Relaxed surfaces of Ge3N4 (P31c)

Miller indices refer to the conventional cell with roughly a = 8.2 Å, c = 5.9 Å. A slab's termination, or an adsorbate's site, needn't be the most stable one. Unless it was free, the lattice is the bulk crystal's, which may come from another functional.

A (10-11) slab (36 Ge and 48 N atoms), relaxed in r2SCAN+rVV10 with the first 30 atoms held:
84
Lattice="8.1989 0 0 4.0995 9.2503 0 0 0 27.2556" pbc="T T F"
N 6.907 5.375 11.204
N 8.199 2.667 11.501
N 5.199 2.522 11.824
N 11.006 9.242 11.837
Ge 1.726 2.204 11.897
Ge 6.808 1.758 12.269
N 9.974 6.539 12.332
N 2.611 3.621 12.668
Ge 5.521 8.365 12.911
Ge 6.808 5.485 13.019
N 1.775 0.894 13.183
Ge 4.344 3.353 13.233
Ge 10.632 8.04 13.182
Ge 9.925 5.039 13.391
N 6.88 7.263 13.489
N 5.199 4.911 13.692
N 8.199 4.567 13.776
N 4.099 7.755 13.902
N 6.88 1.904 14.102
N 9.424 8.683 14.404
N 4.099 2.222 14.66
Ge 2.433 1.463 14.812
Ge 4.344 6.15 14.76
Ge 7.863 3.19 14.935
N 2.611 5.545 14.924
Ge 7.863 7.853 14.904
Ge 5.521 1.138 15.083
N 1.225 2.55 15.662
N 6.907 9.175 15.755
N 8.199 6.467 16.052
N 4.12 8.125 6.796
N 9.35 7.639 7.309
N 3.398 5.313 7.549
Ge 5.644 7.806 7.527
Ge 11.056 7.113 7.638
N 1.508 2.767 7.841
N 6.779 9.099 8.056
Ge 8.542 8.663 8.542
Ge 2.355 4.153 8.58
Ge 4.984 4.869 8.566
Ge 6.815 1.784 8.746
N 5.971 6.397 8.671
Ge 1.754 1.298 8.802
N 6.687 3.557 8.915
N 5.193 1.074 9.061
N 8.202 0.738 9.202
N 3.93 3.848 9.584
N 11.098 7.274 9.58
N 9.38 4.918 9.805
N 8.273 7.73 10.136
Ge 4.298 2.216 10.252
Ge 7.841 4.081 10.291
Ge 6.633 6.959 10.309
N 2.614 1.536 10.45
Ge 11.974 8.6 10.395
Ge 9.682 6.586 10.501
N 5.356 8.003 11.125
N 6.923 3.804 16.395
N 5.177 6.326 16.383
Ge 9.945 6.005 16.459
Ge 6.784 5.57 16.796
N 5.864 1.097 16.887
N 10.799 7.464 17.192
Ge 1.45 2.96 17.433
Ge 2.738 0.026 17.576
Ge 6.535 2.593 17.713
N 10.013 4.709 17.769
Ge 4.307 7.131 17.798
N 2.815 1.815 18.007
Ge 9.944 8.874 18.037
N 5.227 8.697 18.268
N 8.235 2.356 18.452
N 8.193 8.433 18.457
N 6.825 5.795 18.64
N 5.385 3.283 18.941
Ge 8.204 0.651 19.005
N 4.067 6.016 19.222
Ge 3.718 2.739 19.256
Ge 8.178 6.802 19.258
N 6.628 0.188 19.546
Ge 2.386 5.219 19.557
Ge 5.51 5.006 19.738
N 9.472 6.4 20.304
N 2.889 3.708 20.433

A (21-30) slab (48 Ge and 64 N atoms), relaxed in r2SCAN+rVV10 with the first 40 atoms held:
112
Lattice="5.9289 0 0 0 21.6923 0 0 0 24.446" pbc="T T F"
N 5.669 11.473 10.195
Ge 0.002 2.901 10.434
Ge 1.204 15.649 10.365
N 1.352 4.138 10.556
N 4.316 21.438 10.713
N 1.352 20.813 10.833
N 2.704 6.676 10.918
N 5.669 6.707 10.913
Ge 4.168 12.115 11.046
N 1.197 13.945 11.035
N 4.161 13.945 11.035
Ge 2.966 3.666 11.317
N 1.352 16.884 11.717
Ge 2.966 17.779 11.745
N 0.372 9.297 11.93
N 2.704 1.984 12.021
N 5.669 1.964 11.998
Ge 4.168 0.906 12.129
N 4.316 16.676 12.317
Ge 0.002 7.592 12.506
Ge 4.168 14.869 12.615
Ge 1.204 20.261 12.578
Ge 2.966 6.445 12.727
N 3.336 4.648 12.824
N 4.316 11.469 12.759
Ge 1.204 13.673 12.845
Ge 0.002 17.397 12.849
N 2.704 19.23 12.849
N 5.669 19.22 12.879
Ge 1.204 1.703 13.049
Ge 0.002 10.648 13.118
N 1.352 11.886 13.239
N 4.316 7.493 13.397
N 1.352 6.868 13.517
N 2.704 14.423 13.602
N 5.669 14.454 13.596
N 1.197 0 13.719
N 4.161 0 13.719
Ge 4.168 19.862 13.729
Ge 2.966 11.413 14
N 4.561 0.962 6.51
Ge 5.899 13.219 6.921
Ge 1.233 19.957 7.13
N 3.39 10.717 7.327
N 2.753 3.653 7.411
N 5.644 3.74 7.437
N 4.21 17.771 7.353
Ge 5.599 1.926 7.545
Ge 0.712 7.906 7.528
Ge 4.244 21.198 7.483
Ge 1.312 4.55 7.638
Ge 3.071 12.354 7.929
N 1.313 18.161 7.911
N 4.378 13.612 8.055
N 1.342 13.064 8.161
Ge 5.688 17.368 8.162
N 2.692 20.728 8.208
Ge 4.109 4.459 8.298
N 4.232 6.269 8.277
N 5.678 20.482 8.315
N 1.175 6.216 8.369
Ge 2.916 17.59 8.584
Ge 2.945 9.894 8.884
N 1.294 9.037 8.99
N 0.304 1.53 9.201
N 5.686 15.935 9.293
Ge 4.194 14.845 9.412
N 2.712 15.91 9.354
N 4.301 8.907 9.639
Ge 0.007 21.476 9.821
Ge 4.169 7.088 9.885
N 2.773 11.578 9.939
Ge 1.153 12.533 9.909
N 4.306 3.688 10.041
Ge 2.961 20.366 10.019
N 3.302 18.578 10.133
Ge 1.204 5.967 10.195
Ge 0 9.629 10.156
N 1.232 3.04 14.31
Ge 2.86 3.875 14.413
N 5.654 9.695 14.63
N 0.415 16.964 14.637
N 2.624 9.752 14.668
Ge 4.119 8.741 14.831
N 4.13 2.696 15.024
Ge 0.006 15.256 15.246
Ge 4.072 0.86 15.341
Ge 1.226 6.47 15.341
Ge 5.748 3.458 15.405
Ge 2.964 14.239 15.386
N 4.42 19.236 15.418
Ge 1.385 21.341 15.531
N 2.692 5.289 15.589
N 3.158 12.421 15.58
N 5.72 5.238 15.749
Ge 1.135 9.506 15.837
Ge 0.06 18.286 15.885
N 1.332 19.582 15.852
Ge 4.2 6.188 15.982
N 5.919 0.901 16.134
N 4.261 15.281 16.118
N 1.261 14.22 16.169
N 4.154 7.864 16.433
Ge 1.465 12.339 16.375
N 2.941 21.628 16.401
N 0.547 1.957 16.467
N 1.164 7.811 16.505
Ge 2.986 19.26 16.54
N 0.762 10.907 16.985
Ge 4.135 16.759 17.185
N 5.727 17.457 17.462
N 2.697 17.749 17.479

A (21-30) slab (48 Ge and 64 N atoms), relaxed in r2SCAN+rVV10 with the first 40 atoms held:
112
Lattice="5.9289 0 0 0 21.6923 0 0 0 24.446" pbc="T T F"
N 5.669 11.473 10.195
Ge 0.002 2.901 10.434
Ge 1.204 15.649 10.365
N 1.352 4.138 10.556
N 4.316 21.438 10.713
N 1.352 20.813 10.833
N 2.704 6.676 10.918
N 5.669 6.707 10.913
Ge 4.168 12.115 11.046
N 1.197 13.945 11.035
N 4.161 13.945 11.035
Ge 2.966 3.666 11.317
N 1.352 16.884 11.717
Ge 2.966 17.779 11.745
N 0.372 9.297 11.93
N 2.704 1.984 12.021
N 5.669 1.964 11.998
Ge 4.168 0.906 12.129
N 4.316 16.676 12.317
Ge 0.002 7.592 12.506
Ge 4.168 14.869 12.615
Ge 1.204 20.261 12.578
Ge 2.966 6.445 12.727
N 3.336 4.648 12.824
N 4.316 11.469 12.759
Ge 1.204 13.673 12.845
Ge 0.002 17.397 12.849
N 2.704 19.23 12.849
N 5.669 19.22 12.879
Ge 1.204 1.703 13.049
Ge 0.002 10.648 13.118
N 1.352 11.886 13.239
N 4.316 7.493 13.397
N 1.352 6.868 13.517
N 2.704 14.423 13.602
N 5.669 14.454 13.596
N 1.197 0 13.719
N 4.161 0 13.719
Ge 4.168 19.862 13.729
Ge 2.966 11.413 14
N 4.565 0.958 6.508
Ge 5.899 13.213 6.923
Ge 1.233 19.956 7.139
N 3.374 10.705 7.331
N 2.786 3.657 7.411
N 5.663 3.742 7.438
N 4.211 17.77 7.352
Ge 5.591 1.932 7.545
Ge 0.642 7.854 7.54
Ge 4.244 21.2 7.483
Ge 1.337 4.54 7.644
Ge 3.071 12.345 7.94
N 1.314 18.16 7.911
N 4.378 13.603 8.059
N 1.343 13.061 8.161
Ge 5.689 17.364 8.159
N 2.693 20.726 8.208
Ge 4.132 4.482 8.295
N 4.275 6.288 8.275
N 5.676 20.48 8.317
N 1.211 6.204 8.37
Ge 2.918 17.589 8.585
Ge 2.922 9.876 8.887
N 1.271 9.025 8.985
N 0.3 1.53 9.2
N 5.686 15.932 9.291
Ge 4.194 14.843 9.412
N 2.712 15.908 9.351
N 4.284 8.911 9.657
Ge 0.007 21.478 9.822
Ge 4.168 7.087 9.884
N 2.771 11.577 9.937
Ge 1.152 12.533 9.91
N 4.31 3.696 10.043
Ge 2.962 20.366 10.02
N 3.302 18.577 10.132
Ge 1.205 5.967 10.191
Ge 5.92 9.628 10.153
N 1.233 3.045 14.307
Ge 2.862 3.872 14.408
N 5.653 9.695 14.633
N 0.413 16.966 14.634
N 2.621 9.748 14.667
Ge 4.119 8.742 14.822
N 4.136 2.704 15.014
Ge 0.009 15.259 15.249
Ge 4.067 0.868 15.338
Ge 1.225 6.461 15.333
Ge 5.752 3.455 15.404
Ge 2.969 14.232 15.384
N 4.409 19.229 15.42
Ge 1.398 21.343 15.536
N 2.692 5.29 15.588
N 3.157 12.413 15.579
N 5.723 5.24 15.749
Ge 1.135 9.515 15.837
Ge 0.051 18.279 15.893
N 1.326 19.582 15.863
Ge 4.202 6.181 15.975
N 5.915 0.904 16.131
N 4.267 15.26 16.121
N 1.265 14.214 16.165
N 4.162 7.862 16.433
Ge 1.463 12.341 16.373
N 2.935 21.671 16.406
N 0.542 1.958 16.471
N 1.158 7.811 16.502
Ge 2.969 19.193 16.533
N 0.767 10.907 16.991
Ge 4.142 16.736 17.193
N 5.74 17.414 17.448
N 2.681 17.694 17.468

A (21-31) slab (60 Ge and 80 N atoms), relaxed in r2SCAN+rVV10 with the first 52 atoms held:
140
Lattice="10.118 0 0 -3.6264 13.9527 0 0 0 26.606" pbc="T T F"
N 8.581 5.032 11.125
Ge 7.795 6.702 11.097
Ge 2.736 6.62 11.236
Ge 6.397 11.417 11.237
Ge 7.404 3.654 11.423
N 5.749 4.457 11.352
N 7.334 9.897 11.591
Ge -1.196 13.285 11.666
N 9.417 0.835 11.847
Ge 0.693 2.02 11.84
N 1.367 5.599 11.914
N 2.268 1.128 12.038
N 0.048 9.975 12.204
Ge 1.819 9.495 12.257
N 2.952 10.94 12.321
N 5.158 1.336 12.512
N 3.99 6.504 12.58
N 7.29 7.215 12.785
N 5.575 11.959 12.792
Ge 4.812 4.88 12.855
N 7.68 2.903 13.069
Ge 6.878 8.983 13.124
Ge 3.519 1.895 13.152
N 0.531 3.212 13.233
N 3.421 3.727 13.187
N -1.243 12.482 13.317
Ge 5.514 13.707 13.298
Ge 1.782 4.557 13.369
Ge 4.321 10.838 13.542
N 5.107 9.167 13.57
Ge 6.549 1.6 13.682
Ge -0.738 10.756 13.681
N 2.275 8.593 13.797
Ge 3.929 7.79 13.868
N 7.486 0.08 14.036
Ge 9.074 3.468 14.111
N 5.942 4.971 14.291
Ge 7.337 6.156 14.285
N -2.107 9.735 14.359
N -1.206 5.263 14.483
N 0.2 0.158 14.649
Ge -1.656 13.631 14.702
N 3.104 1.123 14.766
N 1.684 5.472 14.957
N 0.516 10.639 15.025
N 5.727 2.142 15.237
N 3.816 11.351 15.23
Ge 1.338 9.016 15.3
N 4.205 7.038 15.514
Ge 0.045 6.031 15.597
N -0.053 7.863 15.632
Ge 3.403 13.119 15.569
N 5.598 6.868 7.018
N -1.451 7.252 7.437
Ge 4.166 7.72 7.391
N 2.365 7.117 7.523
N 2.353 3.665 7.788
N 6.775 11.896 7.912
N -0.007 12.606 7.863
Ge 7.003 7.46 8.071
N 1.507 8.019 8.107
N 3.971 9.36 8.14
Ge -2.034 10.684 8.212
N 6.885 9.335 8.315
N 5.5 4.176 8.363
Ge 3.502 0.301 8.459
Ge 2.285 5.335 8.465
Ge 5.445 10.432 8.507
N 1.801 0.835 8.574
Ge -0.247 7.219 8.713
N 9.148 0.534 8.814
Ge 1.381 2.599 8.766
Ge -3.17 13.469 8.937
Ge 5.859 2.673 9.103
N 0.625 5.674 9.146
Ge 2.459 9.25 9.206
N 4.846 1.204 9.322
N -0.672 10.384 9.352
Ge 0.52 11.776 9.377
N 2.136 10.995 9.568
Ge 5.337 5.354 9.723
N 3.529 5.849 9.759
N 6.499 6.784 9.777
N 5 11.146 10.111
N 7.269 2.309 10.209
Ge 8.297 0.765 10.332
N 0.622 3.07 10.351
N -0.926 7.727 10.441
N -2.546 12.668 10.561
Ge 0.213 4.855 10.692
Ge 3.372 11.723 10.729
N 0.381 12.993 10.801
N 3.307 13.53 10.802
N 2.355 8.402 10.854
Ge -1.119 9.455 10.894
Ge 5.298 0.345 10.965
Ge 5.719 3.877 15.729
N 7.177 7.344 15.667
N 8.994 2.688 15.785
Ge -1.703 8.688 15.801
N 1.646 13.306 16.005
Ge 4.442 1.029 16.068
Ge 9.554 0.97 16.101
Ge 3.109 5.731 16.126
N -1.172 12.708 16.248
Ge 0.502 11.908 16.391
Ge 5.613 7.614 16.542
N 4.192 4.356 16.705
N 2.475 9.051 16.704
Ge 3.857 10.232 16.69
N 4.573 13.881 16.806
N 5.466 9.402 16.959
N 6.828 4.399 17.099
N -0.362 5.217 17.211
Ge 8.526 3.775 17.277
N -1.791 9.592 17.4
N 0.705 0.85 17.457
N 3.885 1.401 17.742
N 2.327 6.273 17.719
Ge 5.076 12.594 17.928
Ge -1.841 13.294 17.88
N 0.773 11.087 18.068
N 3.696 11.473 18.055
N 6.741 12.033 18.107
Ge 1.09 5.083 18.238
N 5.483 6.89 18.235
Ge 6.758 10.15 18.179
Ge 3.725 3.098 18.253
Ge 5.498 5.069 18.286
Ge 2.137 8.04 18.263
Ge -0.215 9.587 18.292
Ge 0.49 2.308 18.448
N 1.858 3.479 18.635
N 9.042 2.968 18.799
N 0.439 8.092 18.861
Ge 5.001 8.442 19.267
N 3.277 8.825 19.42
Ge 2.433 10.987 19.429
N 4.713 4.007 19.46
N 6.294 9.515 19.787

A (2-1-12) slab (60 Ge and 80 N atoms), relaxed in r2SCAN+rVV10 with the first 52 atoms held:
140
Lattice="10.118 0 0 0 14.201 0 0 0 25.9668" pbc="T T F"
Ge 9.921 7.685 11.12
Ge 6.891 8.291 11.136
Ge 1.832 13.011 11.136
Ge 4.862 13.617 11.12
N 0.218 9.467 11.277
N 5.277 11.834 11.277
Ge 0.977 1.799 11.754
Ge 6.036 5.301 11.754
Ge 8.967 10.57 11.81
Ge 3.908 10.731 11.81
N 0.701 0 11.946
N 5.76 7.1 11.946
N 7.85 0.016 12.295
N 2.791 7.085 12.295
N 2.632 2.269 12.41
Ge 8.147 3.047 12.403
Ge 3.088 4.054 12.403
N 7.691 4.831 12.41
N 7.713 9.354 12.394
N 2.654 11.947 12.394
N 4.96 0.318 12.715
N 10.019 6.783 12.715
N 9.918 2.757 12.789
N 4.859 4.344 12.789
Ge 4.366 7.709 12.963
Ge 9.425 13.592 12.963
N 4.413 9.539 13.111
N 9.472 11.762 13.111
Ge 6.599 0.584 13.522
Ge 3.569 1.19 13.538
Ge 8.628 5.91 13.538
Ge 1.54 6.516 13.522
N 7.014 2.367 13.679
N 1.955 4.734 13.679
Ge 5.645 3.47 14.212
Ge 0.586 3.631 14.212
Ge 7.773 8.9 14.157
Ge 2.714 12.402 14.157
N 2.438 0 14.348
N 7.497 7.1 14.348
N 4.528 7.116 14.697
N 9.587 14.185 14.697
N 4.391 2.254 14.796
N 9.45 4.847 14.796
N 9.428 9.37 14.812
Ge 4.825 10.147 14.805
Ge 9.884 11.154 14.805
N 4.369 11.932 14.812
N 1.638 7.418 15.118
N 6.697 13.883 15.118
N 6.596 9.857 15.191
N 1.537 11.444 15.191
N 7.319 0.296 6.784
N 2.26 6.805 6.784
Ge 7.744 1.919 7.177
Ge 2.685 5.182 7.177
N 4.423 0.794 7.49
N 9.373 2.556 7.535
N 4.314 4.544 7.535
N 9.482 6.306 7.49
N 2.884 9.099 7.786
N 7.943 12.202 7.786
N 1.441 0.269 7.949
N 6.5 6.832 7.949
Ge 0.899 7.164 7.915
Ge 5.958 14.138 7.915
Ge 4.682 2.708 7.99
Ge 9.741 4.392 7.99
N 6.503 2.892 8.066
N 1.444 4.208 8.066
N 1.765 9.232 8.205
N 6.824 12.069 8.205
Ge 2.997 0.611 8.714
Ge 0.173 1.24 8.67
Ge 5.232 5.861 8.67
Ge 8.056 6.489 8.714
N 3.501 2.341 9.302
N 8.56 4.759 9.302
Ge 4.278 8.888 9.346
Ge 9.337 12.414 9.346
N 9.059 0.044 9.45
N 4 7.056 9.45
Ge 2.114 3.445 9.578
Ge 7.173 3.656 9.578
N 1.067 7.166 9.82
N 6.126 14.135 9.82
N 5.957 9.413 9.953
N 0.898 11.888 9.953
N 0.727 2.371 10.065
N 5.786 4.73 10.065
Ge 1.416 10.1 10.061
Ge 6.475 11.201 10.061
N 8.303 7.513 10.269
N 3.244 13.789 10.269
Ge 7.688 0.571 10.549
Ge 2.629 6.529 10.549
N 3.143 9.782 10.497
N 8.202 11.519 10.497
N 7.653 2.382 10.773
N 2.594 4.718 10.773
Ge 1.034 0.658 15.293
Ge 6.093 6.442 15.293
N 1.043 2.482 15.558
N 6.102 4.618 15.558
Ge 3.257 7.76 15.906
Ge 8.316 13.542 15.906
Ge 0.295 8.347 15.984
Ge 5.354 12.954 15.984
N 3.713 9.493 16.096
N 8.772 11.809 16.096
Ge 4.396 1.821 16.587
Ge 9.455 5.279 16.587
Ge 2.25 10.472 16.747
Ge 7.309 10.829 16.747
N 4.196 0.001 16.849
N 9.255 7.099 16.849
N 1.277 0.115 17.064
N 6.336 6.986 17.064
Ge 1.48 3.229 17.207
Ge 6.539 3.872 17.207
N 6.057 2.115 17.307
N 0.998 4.985 17.307
N 1.21 9.083 17.318
N 6.269 12.218 17.318
Ge 7.799 8.028 17.392
Ge 2.74 13.274 17.392
N 8.427 0.368 17.479
N 3.368 6.732 17.479
N 3.226 2.832 17.626
N 8.285 4.269 17.626
Ge 10.041 0.81 17.993
Ge 4.982 6.29 17.993
N 7.859 9.625 17.98
N 2.8 11.677 17.98
Ge 6.659 0.47 18.352
Ge 1.6 6.63 18.352
N 0.329 2.465 18.544
N 5.388 4.635 18.544
Ge 8.791 3.25 19.098
Ge 3.732 3.85 19.098

A (3-1-21) slab (60 Ge and 80 N atoms), relaxed in r2SCAN+rVV10 with the first 52 atoms held:
140
Lattice="10.118 0 0 3.6264 13.9527 0 0 0 26.5744" pbc="T T F"
Ge 5.578 4.415 10.978
Ge 5.599 11.176 10.973
N 3.99 7.834 11.089
Ge 0.433 0.093 11.221
N 12.523 13.29 11.301
Ge 3.053 6.283 11.406
N 5.411 12.875 11.641
N 7.175 4.713 11.843
Ge 5.645 8.128 11.79
Ge 10.658 10.664 11.84
N 9.179 9.56 11.894
N 10.216 4.362 12.023
N 4.176 4.971 12.014
N 12.225 9.735 12.081
Ge 1.316 3.003 12.233
N 5.749 9.897 12.29
N 3.968 0.874 12.425
N 7.014 1.123 12.488
N 0.538 1.383 12.529
N 1.835 6.754 12.698
Ge 11.576 13.539 12.861
N 10.47 12.068 13.007
Ge 6.517 13.457 13
N 8.912 6.765 13.093
Ge 10.469 5.784 13.173
Ge 7.315 5.863 13.248
N 5.913 7.038 13.236
Ge 5.447 1.359 13.418
Ge 12.206 8.447 13.39
Ge 9.052 8.55 13.422
N 7.464 11.97 13.534
N 2.253 3.473 13.746
Ge 3.908 4.229 13.666
Ge 6.527 10.418 13.851
N 5.259 3.058 14.086
Ge 9.119 12.264 14.235
Ge 0.388 0.847 14.285
N 10.649 8.849 14.288
N 12.653 13.696 14.339
N 3.573 8.498 14.468
N 7.65 9.106 14.459
N 5.581 13.871 14.526
N 5.597 0.08 14.735
Ge 4.79 7.139 14.678
N 7.442 5.01 14.87
N 10.488 5.258 14.933
N 4.012 5.519 14.974
N 5.31 10.889 15.143
Ge 1.305 3.722 15.306
Ge 6.364 3.64 15.445
N 10.318 2.251 15.452
N 12.386 10.901 15.538
N 5.358 1.497 7.242
N 2.132 1.6 7.2
N 6.813 9.94 7.18
Ge 3.772 2.266 7.346
N 10.768 6.925 7.395
N 3.862 7.064 7.519
Ge 7.915 8.671 7.517
N 7.813 6.863 7.68
N 8.696 12.341 7.794
N 3.553 3.908 8.107
N 5.554 12.457 8.133
Ge 9.525 6.052 8.209
Ge 2.212 7.188 8.219
Ge 7.178 11.456 8.179
N 12.502 12.469 8.172
Ge 5.249 0.067 8.408
Ge 4.267 5.593 8.389
Ge 2.122 0.329 8.45
Ge 3.938 11.794 8.531
N 10.496 3.905 8.69
N 9.093 9.092 8.934
Ge 10.674 9.867 8.993
Ge 9.876 2.312 9.149
N 12.122 8.844 9.113
Ge 2.108 4.004 9.253
Ge 7.15 6.564 9.416
N 6.743 0.215 9.541
N 3.686 0.455 9.472
N 0.612 0.766 9.507
N 5.717 5.447 9.474
N 2.536 5.791 9.695
Ge 11.595 12.823 9.699
N 8.733 5.721 9.801
N 4.165 10.671 9.961
N 7.15 11 10.032
N 10.729 11.249 10.132
N 8.443 2.636 10.214
Ge 8.058 9.494 10.44
N 6.96 7.998 10.538
Ge 3.073 9.338 10.55
Ge 6.96 1.605 10.694
N 5.422 2.627 10.674
N 2.391 2.895 10.743
Ge 3.819 1.698 10.769
Ge 8.734 4.322 10.945
Ge 3.82 9.934 15.6
Ge 10.792 10.025 15.674
N 9.413 11.228 15.737
Ge 8.912 5.498 15.843
Ge 5.547 12.566 15.801
Ge 12.552 12.693 15.887
N 7.374 2.2 16.042
Ge 7.254 8.363 16.138
Ge 6.475 0.629 16.261
N 5.551 7.697 16.312
N 8.62 7.174 16.401
N 2.487 3.614 16.713
Ge 3.809 4.888 16.657
Ge 9.047 2.492 16.794
N 4.045 13.036 16.773
N 6.976 12.468 16.891
N 5.465 4.097 16.986
N 11.236 13.349 17.001
N 9.119 4.299 17.216
Ge 8.246 11.153 17.214
N 10.933 9.125 17.258
N 3.768 9.589 17.398
N 5.228 1.061 17.562
N 3.313 6.288 17.637
N 7.959 9.364 17.574
Ge 9.505 8.111 17.681
Ge 4.171 7.879 17.762
Ge 0.728 0.493 17.875
Ge 7.569 13.777 18.022
Ge 5.029 2.756 18.103
N 9.715 1.755 18.313
N 2.402 0.908 18.393
Ge 12.296 9.652 18.447
Ge 10.667 12.258 18.37
Ge 2.334 3.085 18.552
N 8.852 12.327 18.586
N 10.227 6.778 18.734
Ge 9.777 4.948 18.819
Ge 1.969 6.489 18.912
N 11.816 11.232 19.14
N 3.935 3.314 19.329
N 1.409 4.59 19.278
N 2.844 8.108 19.32

A (20-21) slab (48 Ge and 64 N atoms), relaxed in r2SCAN+rVV10 with the first 46 atoms held:
112
Lattice="8.1989 0 0 4.0995 13.8211 0 0 0 26.1955" pbc="T T F"
Ge 3.764 8.843 10.894
N 4.099 12.305 10.87
N 8.199 7.837 10.953
N 6.88 3.478 11.234
N 9.299 12.274 11.222
Ge 6.533 7.171 11.347
Ge 6.808 1.644 11.375
Ge 5.826 11.998 11.396
N 4.099 4.078 11.461
N 9.424 5.119 11.63
Ge 9.621 6.953 11.71
N 6.711 13.59 11.658
N 5.324 8.478 11.792
Ge 1.726 1.346 11.874
Ge 10.908 11.699 11.895
N 11.006 9.889 12.068
N 5.199 1.323 12.2
Ge 8.443 13.523 12.28
N 8.199 1.027 12.393
Ge 7.863 4.5 12.375
N 6.907 6.029 12.743
Ge 4.344 2.845 12.801
N 5.875 11.185 13.042
N 2.611 2.328 13.154
N 9.974 7.499 13.426
Ge 5.521 9.414 13.371
N 10.979 12.44 13.578
Ge 10.632 9.197 13.734
Ge 7.863 0.108 13.94
N 8.199 3.57 13.916
N 8.199 12.924 13.999
N 5.199 3.54 14.268
N 6.88 8.565 14.28
Ge 1.726 3.263 14.442
Ge 6.808 6.731 14.421
Ge 6.533 12.257 14.393
N 4.099 9.165 14.507
N 2.611 4.855 14.704
N 9.424 10.206 14.676
Ge 9.621 12.04 14.756
N 5.324 13.565 14.838
Ge 6.808 2.965 14.94
Ge 9.925 6.432 14.92
N 6.907 1.154 15.114
N 5.199 6.41 15.245
Ge 4.344 4.788 15.326
N 5.936 1.161 6.902
N 5.62 11.255 7.342
N 2.968 2.011 7.594
N 4.093 7.076 7.639
Ge 9.565 13.598 7.818
N 8.28 3.001 7.97
Ge 6.347 12.718 7.95
Ge 3.749 3.466 8.111
N 9.334 7.177 8.07
Ge 6.697 2.227 8.167
N 10.872 12.312 8.286
N 8.111 12.771 8.417
Ge 5.589 7.041 8.482
N 1.181 0.14 8.633
Ge 1.434 2 8.575
N 6.686 8.487 8.588
Ge 10.874 10.55 8.587
N 5.447 3.522 8.677
Ge 2.7 6.609 8.727
Ge 5.825 10.102 8.692
N 2.832 4.763 9.03
N 9.25 10.032 9.12
Ge 8.47 8.268 9.153
N 4.091 9.745 9.304
Ge 11.963 13.326 9.384
N 6.763 0.939 9.679
Ge 8.402 11.522 9.797
N 5.952 6.094 9.997
N 6.681 11.031 10.116
Ge 5.53 4.346 10.325
N 1.745 2.417 10.405
N 2.824 7.323 10.546
Ge 2.412 4.108 10.692
Ge 7.862 9.608 15.419
N 8.194 6.126 15.456
Ge 4.293 7.882 15.79
N 6.881 11.121 15.806
N 1.815 2.469 16.104
N 2.562 7.501 16.161
Ge 1.442 0.718 16.377
N 10.037 12.529 16.493
N 6.916 3.694 16.638
Ge 6.539 0.417 16.752
N 8.152 8.721 17.024
N 4.056 4.239 17.058
Ge 7.947 5.211 17.108
N 5.161 8.579 17.296
N 6.909 13.668 17.275
N 8.225 0.472 17.549
Ge 6.968 11.825 17.521
Ge 5.444 3.284 17.584
Ge 2.334 3.587 17.594
Ge 9.873 8.218 17.612
Ge 6.766 7.762 17.681
N 5.39 1.468 17.756
N 9.482 4.957 17.932
N 10.752 9.896 17.884
Ge 4.316 10.034 17.86
N 6.705 6.111 18.119
Ge 3.67 1.099 18.216
N 5.229 11.51 18.24
Ge 9.798 11.561 18.186
Ge 4.065 12.872 18.634
N 8.137 11.3 18.707
N 2.962 2.501 18.933
N 10.741 12.557 19.367
